Relaxed point defects in Hf3Si (P42/n)

Each is one defect in a periodic cell, named by the atoms that it adds and removes. Nearby atoms may have rearranged, and its site needn't be the most stable one. Unless it was free, the lattice is the bulk crystal's, which may come from another functional.

One interstitial B atom (BHf48Si16), relaxed in r2SCAN with the lattice free:
65
Lattice="-0.0051 -0.0897 -10.8219 -10.8039 0.0371 5.4058 0.0052 10.8374 -5.3205" pbc="T T T"
Si -0.52 8.515 -13.68
Hf -3.02 9.563 -13.269
Hf -0.412 4.566 -12.118
Hf -4.223 7.783 -10.905
Hf -1.139 8.415 -10.9
Si -2.23 5.892 -10.596
Si -3.159 10.303 -10.521
Hf -7.199 6.906 -9.655
Hf -8.997 9.283 -9.55
Hf -0.77 0.297 -9.39
Hf -4.648 5.027 -9.41
Hf -5.782 10.065 -9.405
Hf -3.894 1.763 -9.314
Hf -1.535 3.568 -9.304
Hf -8.434 4.159 -8.274
Si -4.94 7.652 -8.249
Si -0.511 8.602 -8.201
Si -5.888 3.145 -7.9
Hf -2.389 6.622 -7.937
Hf -3.043 9.623 -7.862
Hf -9.252 6.979 -7.24
Hf -6.17 5.745 -6.789
Hf -5.043 0.729 -6.695
Hf -0.406 4.615 -6.71
Hf -7.056 8.998 -6.726
Hf -10.008 10.382 -6.673
Hf -1.815 1.493 -6.587
Hf -3.615 3.868 -6.572
Si -7.66 0.477 -5.57
Si -8.588 4.888 -5.618
Hf -4.278 7.835 -5.503
Hf -1.268 8.447 -5.471
B -9.351 8.259 -5.45
Hf -9.621 2.371 -5.236
Hf -6.618 2.993 -5.242
Si -2.304 5.91 -5.194
Si -3.187 10.361 -5.103
Hf -7.295 7.051 -4.247
Hf -10.402 6.288 -4.129
Hf -4.693 5.069 -3.988
Hf -5.77 10.139 -3.964
Hf -0.831 0.407 -3.941
Hf -3.903 1.788 -3.909
Hf -1.556 3.595 -3.917
Hf -8.915 9.583 -3.757
Hf -8.433 4.264 -2.878
Hf -7.814 1.175 -2.814
Si -4.948 7.686 -2.847
Si -10.316 2.232 -2.488
Si -5.92 3.171 -2.491
Hf -2.409 6.649 -2.529
Hf -6.153 5.786 -1.351
Hf -9.299 7.268 -1.412
Hf -5.069 0.763 -1.288
Hf -6.916 9.061 -1.324
Hf -1.842 1.548 -1.166
Hf -3.612 3.922 -1.17
Hf -10.122 10.562 -1.234
Si -8.582 4.919 -0.218
Si -7.657 0.542 -0.148
Hf -9.638 2.402 0.182
Hf -6.596 3.052 0.172
Hf -10.513 6.169 1.246
Hf -7.796 1.312 2.622
Si -10.348 2.308 2.934
